Relaxed structures from a DFT study of F at the (10-12)[1-210] symmetric tilt grain boundary in hcp Ru

They can include metastable forms and reference structures, such as a clean host or a free molecule. Learned potentials proposed many of the starting structures, and made any amorphous part.

A periodic cell (1 F and 127 Ru atoms), relaxed in r2SCAN with the first 24 atoms held:
128
Lattice="5.4082 6.3328 0 -5.4082 6.3328 0 0 0 25.3881" pbc="T T T"
Ru 0 1.257 0
Ru -2.704 3.847 0
Ru 0 3.847 0
Ru 2.704 3.847 0
Ru -2.704 7.59 0
Ru 0 7.59 0
Ru 2.704 7.59 0
Ru 0 10.18 0
Ru -4.056 5.699 1.309
Ru -1.352 5.699 1.309
Ru 1.352 5.699 1.309
Ru 4.056 5.699 1.309
Ru -1.352 2.967 1.952
Ru 1.352 2.968 1.952
Ru -1.352 9.3 1.952
Ru 1.352 9.3 1.952
Ru -1.352 2.967 23.436
Ru 1.352 2.968 23.436
Ru -1.352 9.3 23.436
Ru 1.352 9.3 23.436
Ru -4.056 5.699 24.079
Ru -1.352 5.699 24.079
Ru 1.352 5.699 24.079
Ru 4.056 5.699 24.079
Ru 0 0.969 2.925
Ru -2.704 7.301 2.925
Ru 0.001 7.301 2.925
Ru 2.705 7.302 2.925
Ru -2.704 4.719 3.45
Ru 0.001 4.719 3.45
Ru 0 11.052 3.45
Ru 2.705 4.721 3.451
Ru -1.351 2.729 4.535
Ru 1.354 2.729 4.538
Ru -1.354 9.062 4.538
Ru 1.351 9.061 4.535
Ru -4.056 6.472 5.031
Ru -1.35 6.472 5.031
Ru 1.353 6.474 5.03
Ru 4.058 6.474 5.03
Ru -2.703 4.464 6.079
Ru 0.003 4.458 6.086
Ru 2.705 4.454 6.088
Ru -0.001 10.791 6.086
Ru 0.001 1.857 6.628
Ru -2.703 8.19 6.633
Ru 0.002 8.19 6.628
Ru 2.706 8.191 6.625
Ru -4.058 6.179 7.676
Ru -1.347 6.179 7.675
Ru 1.353 6.171 7.684
Ru 4.058 6.171 7.684
Ru -1.353 3.589 8.162
Ru 1.347 3.588 8.19
Ru -1.343 9.921 8.19
Ru 1.357 9.921 8.162
Ru 2.707 7.921 9.248
Ru 0.004 1.594 9.267
Ru -2.702 7.928 9.289
Ru 0 7.926 9.267
Ru 2.706 5.333 9.789
Ru -2.702 5.354 9.787
Ru 0.002 5.354 9.8
Ru 0.001 11.686 9.801
Ru -1.349 3.357 10.738
Ru 1.351 9.69 10.738
Ru 1.318 3.317 10.765
Ru -1.316 9.648 10.766
Ru -4.064 6.967 11.382
Ru -1.339 6.967 11.382
Ru 1.367 6.965 11.389
Ru 4.048 6.965 11.389
F -2.702 9.385 12.372
Ru -0.073 2.483 12.716
Ru -2.7 5.112 12.694
Ru 0.023 5.072 12.701
Ru 0.081 8.816 12.716
Ru 2.706 8.839 12.686
Ru -0.014 11.405 12.702
Ru 2.708 5.165 12.839
Ru -4.048 6.983 13.994
Ru -1.355 6.983 13.994
Ru 1.364 6.989 14.011
Ru 4.05 6.989 14.012
Ru 1.383 3.328 14.612
Ru -1.379 9.661 14.611
Ru -1.373 3.372 14.66
Ru 1.377 9.706 14.66
Ru 2.706 5.34 15.598
Ru -2.702 5.378 15.611
Ru 0 5.357 15.582
Ru 0.003 11.69 15.581
Ru 0.009 1.604 16.125
Ru -2.702 7.943 16.092
Ru -0.004 7.936 16.125
Ru 2.707 7.939 16.155
Ru -1.349 3.598 17.226
Ru 1.351 3.6 17.187
Ru -1.348 9.932 17.187
Ru 1.352 9.93 17.226
Ru -4.06 6.189 17.715
Ru -1.344 6.188 17.715
Ru 1.349 6.185 17.704
Ru 4.062 6.184 17.704
Ru 0.002 1.869 18.766
Ru -2.703 8.196 18.754
Ru 0.002 8.202 18.766
Ru 2.706 8.194 18.766
Ru -2.703 4.47 19.309
Ru 0.004 4.465 19.301
Ru 2.705 4.457 19.286
Ru -0.003 10.798 19.301
Ru -4.056 6.476 20.357
Ru -1.351 6.476 20.357
Ru 1.353 6.478 20.359
Ru 4.057 6.478 20.358
Ru 1.355 2.733 20.849
Ru -1.353 9.066 20.85
Ru -1.35 2.733 20.855
Ru 1.352 9.067 20.855
Ru -2.704 4.72 21.938
Ru 0.002 4.723 21.939
Ru 2.705 4.723 21.936
Ru 0 11.056 21.939
Ru 0 0.971 22.463
Ru -2.704 7.304 22.464
Ru 0.001 7.303 22.462
Ru 2.704 7.304 22.462

A periodic cell (1 F and 128 Ru atoms), relaxed in r2SCAN with the first 24 atoms held:
129
Lattice="5.4082 6.3328 0 -5.4082 6.3328 0 0 0 25.3881" pbc="T T T"
Ru 0 1.257 0
Ru -2.704 3.847 0
Ru 0 3.847 0
Ru 2.704 3.847 0
Ru -2.704 7.59 0
Ru 0 7.59 0
Ru 2.704 7.59 0
Ru 0 10.18 0
Ru -4.056 5.699 1.309
Ru -1.352 5.699 1.309
Ru 1.352 5.699 1.309
Ru 4.056 5.699 1.309
Ru -1.352 2.967 1.952
Ru 1.352 2.968 1.952
Ru -1.352 9.3 1.952
Ru 1.352 9.3 1.952
Ru -1.352 2.967 23.436
Ru 1.352 2.968 23.436
Ru -1.352 9.3 23.436
Ru 1.352 9.3 23.436
Ru -4.056 5.699 24.079
Ru -1.352 5.699 24.079
Ru 1.352 5.699 24.079
Ru 4.056 5.699 24.079
Ru 0 0.975 2.901
Ru -2.706 7.307 2.902
Ru 0.002 7.306 2.902
Ru 2.705 7.308 2.902
Ru -2.704 4.727 3.431
Ru 0.001 4.727 3.43
Ru 2.705 4.723 3.433
Ru 0 11.056 3.433
Ru -1.352 2.733 4.515
Ru 1.351 2.734 4.513
Ru -1.352 9.065 4.512
Ru 1.352 9.067 4.513
Ru -4.057 6.475 5.002
Ru -1.351 6.476 4.995
Ru 1.353 6.475 5.002
Ru 4.056 6.477 5.002
Ru -2.7 4.465 6.047
Ru -0.002 4.465 6.047
Ru 2.706 4.461 6.046
Ru 0 10.795 6.047
Ru -0.002 1.866 6.584
Ru -2.705 8.196 6.581
Ru 0.003 8.196 6.581
Ru 2.708 8.199 6.584
Ru -4.061 6.183 7.632
Ru -1.351 6.186 7.614
Ru 1.359 6.183 7.633
Ru 4.057 6.178 7.638
Ru -1.35 3.596 8.134
Ru 1.355 3.589 8.125
Ru -1.35 9.929 8.127
Ru 1.353 9.921 8.125
Ru 0.001 1.592 9.202
Ru -2.693 7.924 9.192
Ru -0.008 7.925 9.192
Ru 2.707 7.925 9.203
Ru -2.712 5.343 9.706
Ru 0.01 5.344 9.706
Ru 2.716 5.352 9.732
Ru -0.009 11.685 9.732
Ru -1.35 3.345 10.726
Ru 1.346 3.338 10.685
Ru -1.35 9.671 10.713
Ru 1.361 9.672 10.686
Ru -4.094 7.031 11.308
Ru -1.35 7.025 11.311
Ru 1.395 7.031 11.308
Ru 4.059 6.972 11.365
Ru -2.873 5.044 12.265
Ru 0.176 5.043 12.264
Ru 0.021 2.471 12.703
Ru 2.717 5.09 12.69
Ru -2.712 8.826 12.69
Ru 0.013 8.825 12.691
Ru 2.689 8.804 12.703
Ru -0.006 11.422 12.688
F -1.349 4.983 13.641
Ru -4.01 6.907 13.978
Ru 1.31 6.906 13.977
Ru 4.058 6.941 14.006
Ru -1.35 7.162 14.132
Ru -1.35 9.71 14.643
Ru 1.347 3.364 14.662
Ru 1.362 9.696 14.662
Ru -1.35 3.213 14.782
Ru 2.692 5.352 15.637
Ru 0.017 11.683 15.636
Ru -2.728 5.369 15.763
Ru 0.028 5.37 15.764
Ru 0.001 1.591 16.165
Ru -2.723 7.938 16.169
Ru 0.022 7.938 16.17
Ru 2.707 7.923 16.164
Ru -1.351 9.928 17.248
Ru -1.351 3.59 17.301
Ru 1.35 3.594 17.251
Ru 1.356 9.927 17.251
Ru 4.058 6.176 17.739
Ru -4.057 6.183 17.77
Ru -1.351 6.194 17.783
Ru 1.355 6.183 17.77
Ru 0.006 1.854 18.797
Ru -2.702 8.198 18.799
Ru 0 8.198 18.799
Ru 2.702 8.187 18.797
Ru 2.706 4.462 19.335
Ru -0.001 10.795 19.335
Ru -2.71 4.464 19.351
Ru 0.007 4.464 19.351
Ru -4.057 6.472 20.389
Ru -1.351 6.477 20.396
Ru 1.354 6.472 20.39
Ru 4.056 6.478 20.386
Ru -1.351 2.73 20.87
Ru 1.354 2.732 20.874
Ru -1.351 9.071 20.878
Ru 1.353 9.065 20.873
Ru -2.702 4.723 21.961
Ru 0 4.723 21.962
Ru 2.705 4.726 21.958
Ru 0.001 11.059 21.958
Ru 0 0.971 22.479
Ru -2.704 7.307 22.487
Ru 0 7.308 22.487
Ru 2.705 7.304 22.479

A periodic cell (1 F and 127 Ru atoms), relaxed in r2SCAN with the first 24 atoms held:
128
Lattice="5.4082 6.3328 0 -5.4082 6.3328 0 0 0 25.3881" pbc="T T T"
Ru 0 1.257 0
Ru -2.704 3.847 0
Ru 0 3.847 0
Ru 2.704 3.847 0
Ru -2.704 7.59 0
Ru 0 7.59 0
Ru 2.704 7.59 0
Ru 0 10.18 0
Ru -4.056 5.699 1.309
Ru -1.352 5.699 1.309
Ru 1.352 5.699 1.309
Ru 4.056 5.699 1.309
Ru -1.352 2.967 1.952
Ru 1.352 2.968 1.952
Ru -1.352 9.3 1.952
Ru 1.352 9.3 1.952
Ru -1.352 2.967 23.436
Ru 1.352 2.968 23.436
Ru -1.352 9.3 23.436
Ru 1.352 9.3 23.436
Ru -4.056 5.699 24.079
Ru -1.352 5.699 24.079
Ru 1.352 5.699 24.079
Ru 4.056 5.699 24.079
Ru 0 0.972 2.919
Ru -2.705 7.304 2.923
Ru 0.001 7.304 2.923
Ru 2.705 7.305 2.92
Ru -2.704 4.724 3.442
Ru 0.001 4.725 3.441
Ru 2.704 4.721 3.446
Ru 0.001 11.055 3.446
Ru -1.352 2.728 4.536
Ru 1.351 2.732 4.533
Ru -1.352 9.059 4.535
Ru 1.353 9.065 4.533
Ru -4.056 6.468 5.039
Ru -1.351 6.468 5.02
Ru 1.353 6.467 5.039
Ru 4.057 6.473 5.025
Ru -2.704 4.459 6.075
Ru 0.001 4.458 6.075
Ru 2.71 4.459 6.079
Ru -0.005 10.791 6.079
Ru -0.002 1.859 6.619
Ru -2.701 8.192 6.619
Ru -0.002 8.193 6.619
Ru 2.709 8.192 6.619
Ru -4.048 6.19 7.702
Ru -1.351 6.176 7.665
Ru 1.346 6.191 7.702
Ru 4.057 6.16 7.672
Ru -1.35 3.582 8.16
Ru 1.363 3.578 8.159
Ru -1.349 9.937 8.18
Ru 1.345 9.911 8.159
Ru -0.004 1.58 9.253
Ru -2.704 7.93 9.255
Ru 0.004 7.93 9.255
Ru 2.712 7.911 9.253
Ru -0.023 11.664 9.749
Ru 2.73 5.33 9.75
Ru -2.678 5.363 9.771
Ru -0.023 5.363 9.771
Ru -1.351 3.361 10.741
Ru 1.289 3.37 10.71
Ru 1.417 9.701 10.71
F -1.347 9.92 11.266
Ru -4.057 6.931 11.381
Ru -1.349 6.897 11.421
Ru 1.359 6.932 11.382
Ru 4.06 6.904 11.405
Ru -2.706 8.846 12.589
Ru 0.008 8.845 12.59
Ru -0.003 2.478 12.682
Ru -2.701 5.066 12.726
Ru 0.006 5.065 12.726
Ru 2.713 8.811 12.682
Ru 2.675 5.14 12.853
Ru 0.038 11.472 12.854
Ru -4.023 7.016 13.988
Ru -1.349 6.988 14.013
Ru 1.325 7.016 13.989
Ru 4.059 7.013 14.034
Ru 1.366 3.344 14.624
Ru -1.35 3.354 14.64
Ru -1.35 9.681 14.602
Ru 1.343 9.677 14.624
Ru 2.704 5.347 15.61
Ru -2.706 5.355 15.602
Ru 0.006 5.355 15.602
Ru 0.004 11.68 15.609
Ru 0.009 1.607 16.147
Ru -2.698 7.941 16.133
Ru -0.001 7.941 16.133
Ru 2.7 7.94 16.147
Ru -1.351 3.601 17.216
Ru 1.355 3.603 17.213
Ru -1.35 9.943 17.206
Ru 1.353 9.936 17.214
Ru -4.052 6.19 17.715
Ru -1.35 6.188 17.712
Ru 1.351 6.189 17.715
Ru 4.058 6.195 17.714
Ru 0.003 1.869 18.771
Ru -2.701 8.202 18.77
Ru 0 8.203 18.77
Ru 2.704 8.201 18.771
Ru -2.703 4.467 19.308
Ru 0.001 4.467 19.308
Ru 2.706 4.466 19.306
Ru 0 10.799 19.306
Ru -4.055 6.476 20.357
Ru -1.351 6.477 20.356
Ru 1.352 6.476 20.358
Ru 4.057 6.476 20.357
Ru -1.351 2.734 20.856
Ru 1.354 2.735 20.855
Ru -1.351 9.068 20.855
Ru 1.352 9.068 20.855
Ru -2.704 4.724 21.942
Ru 0.001 4.724 21.942
Ru 2.705 4.726 21.943
Ru 0.001 11.058 21.943
Ru 0 0.973 22.464
Ru -2.703 7.306 22.466
Ru 0 7.305 22.466
Ru 2.705 7.306 22.464

A periodic cell (1 F and 127 Ru atoms), relaxed in r2SCAN with the first 24 atoms held:
128
Lattice="5.4082 6.3328 0 -5.4082 6.3328 0 0 0 25.3881" pbc="T T T"
Ru 0 1.257 0
Ru -2.704 3.847 0
Ru 0 3.847 0
Ru 2.704 3.847 0
Ru -2.704 7.59 0
Ru 0 7.59 0
Ru 2.704 7.59 0
Ru 0 10.18 0
Ru -4.056 5.699 1.309
Ru -1.352 5.699 1.309
Ru 1.352 5.699 1.309
Ru 4.056 5.699 1.309
Ru -1.352 2.967 1.952
Ru 1.352 2.968 1.952
Ru -1.352 9.3 1.952
Ru 1.352 9.3 1.952
Ru -1.352 2.967 23.436
Ru 1.352 2.968 23.436
Ru -1.352 9.3 23.436
Ru 1.352 9.3 23.436
Ru -4.056 5.699 24.079
Ru -1.352 5.699 24.079
Ru 1.352 5.699 24.079
Ru 4.056 5.699 24.079
Ru 0 0.971 2.916
Ru -2.704 7.302 2.921
Ru 0 7.303 2.916
Ru 2.704 7.304 2.914
Ru -2.704 4.724 3.44
Ru 0 4.723 3.44
Ru 2.705 4.722 3.439
Ru 0.001 11.056 3.44
Ru -1.354 2.736 4.523
Ru 1.351 2.732 4.527
Ru -1.35 9.065 4.527
Ru 1.352 9.068 4.524
Ru -4.056 6.477 5.018
Ru -1.351 6.478 5.017
Ru 1.351 6.474 5.016
Ru 4.057 6.476 5.015
Ru -2.703 4.458 6.073
Ru -0.003 4.463 6.066
Ru 2.705 4.463 6.063
Ru 0.004 10.796 6.064
Ru -0.001 1.859 6.617
Ru -2.704 8.193 6.611
Ru 0.002 8.19 6.621
Ru 2.704 8.195 6.612
Ru -4.057 6.181 7.663
Ru -1.353 6.179 7.666
Ru 1.352 6.183 7.653
Ru 4.059 6.187 7.653
Ru 1.354 3.592 8.137
Ru -1.35 9.927 8.13
Ru -1.351 3.595 8.153
Ru 1.354 9.929 8.153
Ru 0.007 1.599 9.249
Ru -2.7 7.927 9.239
Ru 2.7 7.926 9.237
Ru -0.004 7.934 9.261
Ru 2.702 5.363 9.726
Ru -2.708 5.347 9.78
Ru 0.006 5.358 9.786
Ru -0.011 11.689 9.778
Ru 1.334 3.344 10.702
Ru -1.356 3.357 10.738
Ru -1.342 9.649 10.684
Ru 1.356 9.689 10.733
Ru 4.055 7.035 11.325
Ru -4.043 6.98 11.39
Ru -1.362 6.968 11.385
Ru 1.372 6.981 11.355
Ru 0.02 2.511 12.694
F 3.207 4.623 12.693
Ru -2.715 5.089 12.692
Ru 0.027 5.087 12.69
Ru -0.003 8.828 12.695
Ru 2.696 8.821 12.694
Ru -2.704 8.888 12.695
Ru 0 11.468 12.693
Ru -4.043 6.98 13.997
Ru -1.363 6.966 14.002
Ru 1.371 6.978 14.032
Ru 4.056 7.034 14.063
Ru -1.355 3.357 14.649
Ru 1.334 3.345 14.686
Ru -1.341 9.65 14.703
Ru 1.357 9.69 14.654
Ru -2.707 5.348 15.609
Ru 0.006 5.359 15.604
Ru -0.011 11.689 15.612
Ru 2.703 5.363 15.663
Ru 0.007 1.6 16.139
Ru -2.699 7.928 16.148
Ru -0.003 7.935 16.125
Ru 2.701 7.926 16.149
Ru -1.352 3.596 17.235
Ru 1.353 9.929 17.235
Ru 1.354 3.592 17.251
Ru -1.35 9.927 17.257
Ru -4.057 6.183 17.725
Ru -1.353 6.181 17.722
Ru 1.352 6.185 17.735
Ru 4.06 6.189 17.735
Ru 0 1.859 18.772
Ru -2.704 8.193 18.778
Ru 0.002 8.191 18.767
Ru 2.705 8.195 18.776
Ru -2.703 4.458 19.314
Ru -0.003 4.463 19.32
Ru 2.705 4.464 19.325
Ru 0.004 10.797 19.323
Ru -4.056 6.475 20.37
Ru -1.351 6.477 20.37
Ru 1.351 6.473 20.371
Ru 4.057 6.475 20.373
Ru -1.353 2.736 20.865
Ru 1.351 2.732 20.861
Ru -1.35 9.065 20.86
Ru 1.354 9.067 20.864
Ru -2.703 4.724 21.948
Ru 0.001 4.723 21.948
Ru 2.705 4.722 21.95
Ru 0.001 11.056 21.949
Ru 0 0.971 22.471
Ru -2.704 7.301 22.466
Ru 0 7.303 22.47
Ru 2.704 7.305 22.472

A periodic cell (1 F and 127 Ru atoms), relaxed in r2SCAN with the first 24 atoms held:
128
Lattice="5.4082 6.3328 0 -5.4082 6.3328 0 0 0 25.3881" pbc="T T T"
Ru 0 1.257 0
Ru -2.704 3.847 0
Ru 0 3.847 0
Ru 2.704 3.847 0
Ru -2.704 7.59 0
Ru 0 7.59 0
Ru 2.704 7.59 0
Ru 0 10.18 0
Ru -4.056 5.699 1.309
Ru -1.352 5.699 1.309
Ru 1.352 5.699 1.309
Ru 4.056 5.699 1.309
Ru -1.352 2.967 1.952
Ru 1.352 2.968 1.952
Ru -1.352 9.3 1.952
Ru 1.352 9.3 1.952
Ru -1.352 2.967 23.436
Ru 1.352 2.968 23.436
Ru -1.352 9.3 23.436
Ru 1.352 9.3 23.436
Ru -4.056 5.699 24.079
Ru -1.352 5.699 24.079
Ru 1.352 5.699 24.079
Ru 4.056 5.699 24.079
Ru -0.001 0.97 2.921
Ru -2.704 7.304 2.916
Ru 0.002 7.302 2.92
Ru 2.704 7.295 2.936
Ru -0.002 4.722 3.442
Ru 0.002 11.055 3.442
Ru -2.704 4.714 3.453
Ru 2.704 4.719 3.451
Ru -1.351 2.728 4.532
Ru 1.35 2.734 4.527
Ru -1.351 9.066 4.526
Ru 1.35 9.061 4.532
Ru -4.058 6.476 5.016
Ru -1.349 6.477 5.016
Ru 1.349 6.47 5.03
Ru 4.06 6.47 5.03
Ru -2.703 4.46 6.069
Ru -0.008 4.455 6.075
Ru 2.705 4.464 6.087
Ru 0.009 10.788 6.075
Ru 0.002 1.867 6.633
Ru -2.703 8.2 6.614
Ru -0.001 8.198 6.633
Ru 2.705 8.174 6.63
Ru -4.041 6.185 7.66
Ru -1.364 6.185 7.659
Ru 1.373 6.185 7.672
Ru 4.039 6.185 7.673
Ru 1.331 3.573 8.137
Ru -1.328 9.906 8.137
Ru -1.355 3.589 8.159
Ru 1.359 9.921 8.158
Ru 2.706 7.895 9.226
Ru -2.702 7.951 9.236
Ru -0.006 1.586 9.262
Ru 0.01 7.92 9.261
Ru -2.702 5.349 9.778
Ru -0.056 5.368 9.755
Ru 0.058 11.7 9.756
F 2.708 4.952 10.42
Ru -1.353 3.362 10.739
Ru 1.3 3.391 10.713
Ru -1.297 9.722 10.714
Ru 1.356 9.694 10.738
Ru -4.046 6.972 11.388
Ru -1.356 6.974 11.387
Ru 1.342 6.99 11.379
Ru 4.071 6.99 11.378
Ru -0.006 2.461 12.664
Ru -2.7 5.074 12.704
Ru 0.022 5.066 12.666
Ru -2.701 8.833 12.673
Ru 0.013 8.794 12.664
Ru 2.707 8.815 12.688
Ru -0.015 11.399 12.667
Ru 2.708 5.073 12.98
Ru -4.051 6.969 14.012
Ru -1.352 6.969 14.012
Ru 1.342 6.995 14.029
Ru 4.071 6.996 14.029
Ru 1.351 3.35 14.643
Ru -1.346 3.357 14.644
Ru -1.347 9.681 14.644
Ru 1.351 9.69 14.644
Ru 2.705 5.34 15.607
Ru -2.703 5.353 15.61
Ru 0 5.352 15.62
Ru 0.004 11.685 15.62
Ru -0.001 1.595 16.144
Ru -2.702 7.929 16.139
Ru 0.004 7.927 16.144
Ru 2.706 7.946 16.151
Ru -1.349 3.596 17.227
Ru 1.353 3.594 17.224
Ru -1.35 9.926 17.225
Ru 1.351 9.929 17.227
Ru -4.053 6.186 17.721
Ru -1.353 6.186 17.721
Ru 1.353 6.185 17.725
Ru 4.057 6.184 17.724
Ru 0.003 1.865 18.776
Ru -2.703 8.198 18.771
Ru 0 8.198 18.777
Ru 2.705 8.193 18.771
Ru -2.703 4.464 19.315
Ru 0.001 4.459 19.31
Ru 2.705 4.467 19.315
Ru 0 10.792 19.31
Ru -4.056 6.475 20.364
Ru -1.352 6.475 20.364
Ru 1.352 6.474 20.365
Ru 4.057 6.474 20.365
Ru -1.351 2.732 20.858
Ru 1.353 2.733 20.858
Ru -1.351 9.066 20.859
Ru 1.353 9.065 20.858
Ru -2.703 4.722 21.943
Ru 0 4.724 21.945
Ru 2.705 4.724 21.945
Ru 0.001 11.057 21.945
Ru 0.002 0.972 22.467
Ru -2.704 7.306 22.469
Ru 0 7.304 22.467
Ru 2.704 7.304 22.469

A periodic cell (1 F and 127 Ru atoms), relaxed in r2SCAN with the first 24 atoms held:
128
Lattice="5.4082 6.3328 0 -5.4082 6.3328 0 0 0 25.3881" pbc="T T T"
Ru 0 1.257 0
Ru -2.704 3.847 0
Ru 0 3.847 0
Ru 2.704 3.847 0
Ru -2.704 7.59 0
Ru 0 7.59 0
Ru 2.704 7.59 0
Ru 0 10.18 0
Ru -4.056 5.699 1.309
Ru -1.352 5.699 1.309
Ru 1.352 5.699 1.309
Ru 4.056 5.699 1.309
Ru -1.352 2.967 1.952
Ru 1.352 2.968 1.952
Ru -1.352 9.3 1.952
Ru 1.352 9.3 1.952
Ru -1.352 2.967 23.436
Ru 1.352 2.968 23.436
Ru -1.352 9.3 23.436
Ru 1.352 9.3 23.436
Ru -4.056 5.699 24.079
Ru -1.352 5.699 24.079
Ru 1.352 5.699 24.079
Ru 4.056 5.699 24.079
Ru 0 0.98 2.918
Ru -2.703 7.311 2.918
Ru -0.001 7.311 2.918
Ru 2.705 7.312 2.919
Ru -2.704 4.734 3.441
Ru 0 4.734 3.441
Ru 2.706 4.735 3.443
Ru 0 11.068 3.444
Ru -1.352 2.747 4.531
Ru 1.352 2.748 4.533
Ru -1.352 9.08 4.538
Ru 1.352 9.08 4.534
Ru -4.057 6.495 5.022
Ru -1.351 6.499 5.032
Ru 1.354 6.495 5.022
Ru 4.057 6.488 5.031
Ru -2.702 4.49 6.075
Ru -0.002 4.489 6.075
Ru 2.699 4.48 6.077
Ru 0.007 10.813 6.078
Ru 0.001 1.891 6.622
Ru -2.702 8.211 6.62
Ru 0 8.211 6.621
Ru 2.706 8.224 6.623
Ru -4.056 6.209 7.66
Ru -1.351 6.217 7.685
Ru 1.355 6.209 7.66
Ru 4.058 6.21 7.67
Ru -1.35 3.609 8.157
Ru 1.339 3.634 8.196
Ru -1.35 9.959 8.171
Ru 1.369 9.966 8.196
Ru -0.005 1.628 9.262
Ru -2.715 8.017 9.257
Ru 0.015 8.017 9.259
Ru 2.712 7.962 9.261
Ru 2.682 5.383 9.746
Ru 0.026 11.715 9.747
Ru -2.755 5.401 9.761
Ru 0.054 5.402 9.763
Ru -1.35 3.417 10.736
Ru -1.35 9.753 10.733
Ru 1.349 3.376 10.774
Ru 1.359 9.707 10.773
F -1.35 6.444 10.999
Ru -4.121 6.932 11.413
Ru 1.423 6.932 11.414
Ru 4.058 6.902 11.412
Ru -2.649 8.714 12.629
Ru -0.048 8.713 12.63
Ru -0.041 2.441 12.679
Ru 2.711 5.011 12.717
Ru 2.753 8.774 12.679
Ru 0.003 11.345 12.718
Ru -2.725 4.988 12.871
Ru 0.03 4.988 12.872
Ru -4.049 6.944 14.016
Ru 1.352 6.944 14.017
Ru 4.058 6.936 14.03
Ru -1.349 6.969 14.046
Ru 1.367 3.322 14.586
Ru -1.349 9.615 14.625
Ru 1.343 9.655 14.585
Ru -1.349 3.309 14.657
Ru -2.709 5.304 15.615
Ru 0.009 5.304 15.615
Ru 2.708 5.309 15.607
Ru 0.001 11.642 15.607
Ru 0.008 1.557 16.14
Ru -2.695 7.897 16.145
Ru -0.005 7.897 16.145
Ru 2.701 7.89 16.14
Ru -1.351 3.555 17.227
Ru 1.353 3.558 17.196
Ru -1.35 9.9 17.216
Ru 1.354 9.892 17.195
Ru -4.06 6.156 17.717
Ru -1.35 6.152 17.719
Ru 1.358 6.156 17.717
Ru 4.058 6.157 17.709
Ru 0.003 1.841 18.771
Ru -2.706 8.169 18.771
Ru 0.004 8.17 18.771
Ru 2.704 8.174 18.771
Ru -2.705 4.441 19.305
Ru 0.003 4.441 19.306
Ru 2.705 4.439 19.305
Ru 0.001 10.771 19.305
Ru -4.055 6.455 20.36
Ru -1.351 6.455 20.359
Ru 1.352 6.455 20.359
Ru 4.057 6.459 20.36
Ru -1.351 2.716 20.852
Ru 1.354 2.717 20.854
Ru 1.352 9.049 20.854
Ru -1.351 9.05 20.854
Ru -2.704 4.713 21.941
Ru 0.001 4.712 21.941
Ru 2.705 4.711 21.94
Ru 0 11.045 21.94
Ru 0 0.966 22.465
Ru -2.704 7.298 22.464
Ru 0 7.297 22.464
Ru 2.705 7.299 22.465

A slab (1 F and 128 Ru atoms), relaxed in r2SCAN with the first 24 atoms held:
129
Lattice="5.4082 6.3328 0 -5.4082 6.3328 0 0 0 37.48" pbc="T T F"
Ru -1.355 2.979 18.369
Ru 1.349 2.979 18.369
Ru -1.355 9.312 18.369
Ru 1.349 9.312 18.369
Ru -4.059 5.704 19.002
Ru -1.355 5.704 19.002
Ru 1.349 5.704 19.002
Ru 4.053 5.704 19.002
Ru -0.003 1.263 20.306
Ru -2.707 3.853 20.322
Ru -0.003 3.853 20.322
Ru 2.701 3.853 20.322
Ru -2.707 7.596 20.306
Ru -0.003 7.596 20.306
Ru 2.701 7.596 20.306
Ru -0.003 10.186 20.322
Ru -4.059 5.711 21.623
Ru -1.355 5.711 21.623
Ru 1.349 5.712 21.623
Ru 4.053 5.711 21.623
Ru -1.355 2.977 22.276
Ru 1.349 2.977 22.276
Ru -1.355 9.31 22.276
Ru 1.349 9.31 22.276
F -2.705 6.615 4.955
Ru -4.152 6.776 6.431
Ru -1.258 6.777 6.43
Ru 1.341 6.779 6.502
Ru 4.065 6.781 6.502
Ru -0.007 2.428 7.438
Ru 0.008 8.76 7.438
Ru -2.704 8.809 7.481
Ru 2.704 8.768 7.458
Ru -0.007 5.098 7.896
Ru 2.704 5.084 7.929
Ru 0.004 11.431 7.895
Ru -2.704 5.07 7.96
Ru -4.067 7.077 8.937
Ru -1.343 7.077 8.937
Ru 1.346 7.073 8.961
Ru 4.06 7.073 8.961
Ru -1.354 3.341 9.51
Ru 1.347 3.329 9.516
Ru -1.349 9.662 9.516
Ru 1.352 9.675 9.51
Ru -2.705 5.335 10.539
Ru 0 5.329 10.547
Ru -0.002 11.662 10.547
Ru 2.703 5.332 10.552
Ru 0.005 1.594 11.071
Ru -2.705 7.943 11.086
Ru -0.008 7.926 11.071
Ru 2.703 7.932 11.08
Ru -1.354 3.614 12.137
Ru 1.349 3.615 12.139
Ru -1.352 9.948 12.139
Ru 1.351 9.946 12.137
Ru -4.057 6.199 12.645
Ru -1.355 6.199 12.645
Ru 1.35 6.197 12.645
Ru 4.055 6.197 12.645
Ru -0.003 1.874 13.701
Ru -2.706 8.208 13.704
Ru -0.001 8.207 13.701
Ru 2.702 8.207 13.702
Ru -2.706 4.47 14.235
Ru -0.003 4.467 14.233
Ru 2.702 4.473 14.239
Ru 0 10.8 14.233
Ru -4.059 6.484 15.285
Ru -1.355 6.484 15.286
Ru 1.349 6.484 15.286
Ru 4.054 6.484 15.286
Ru -1.354 2.74 15.786
Ru 1.349 2.74 15.786
Ru -1.354 9.073 15.786
Ru 1.349 9.073 15.786
Ru -2.706 4.73 16.863
Ru -0.002 4.73 16.863
Ru 2.702 4.729 16.862
Ru -0.002 11.063 16.863
Ru -0.003 0.981 17.398
Ru -2.707 7.314 17.399
Ru -0.002 7.314 17.397
Ru 2.701 7.315 17.4
Ru -0.003 0.98 23.232
Ru -2.707 7.313 23.232
Ru -0.003 7.313 23.232
Ru 2.701 7.313 23.232
Ru -2.706 4.73 23.767
Ru -0.002 4.73 23.767
Ru 2.702 4.73 23.767
Ru -0.002 11.063 23.767
Ru -1.354 2.742 24.86
Ru 1.35 2.742 24.86
Ru -1.354 9.075 24.86
Ru 1.35 9.075 24.86
Ru -4.058 6.49 25.331
Ru -1.354 6.49 25.331
Ru 1.35 6.49 25.331
Ru 4.054 6.49 25.331
Ru -2.706 4.472 26.397
Ru -0.002 4.472 26.397
Ru 2.702 4.472 26.397
Ru -0.002 10.805 26.397
Ru -0.002 1.861 26.943
Ru -2.706 8.194 26.943
Ru -0.002 8.194 26.943
Ru 2.702 8.194 26.943
Ru -4.057 6.204 27.969
Ru -1.353 6.204 27.969
Ru 1.351 6.204 27.969
Ru 4.055 6.204 27.969
Ru -1.355 3.608 28.526
Ru 1.35 3.608 28.526
Ru -1.355 9.941 28.526
Ru 1.35 9.941 28.526
Ru -0.002 1.622 29.577
Ru -2.706 7.955 29.577
Ru -0.002 7.955 29.577
Ru 2.702 7.955 29.577
Ru -2.705 5.313 30.032
Ru -0.001 5.313 30.032
Ru 2.703 5.313 30.032
Ru -0.001 11.646 30.032
Ru -1.354 3.325 30.986
Ru 1.35 3.325 30.986
Ru -1.354 9.658 30.986
Ru 1.35 9.658 30.986
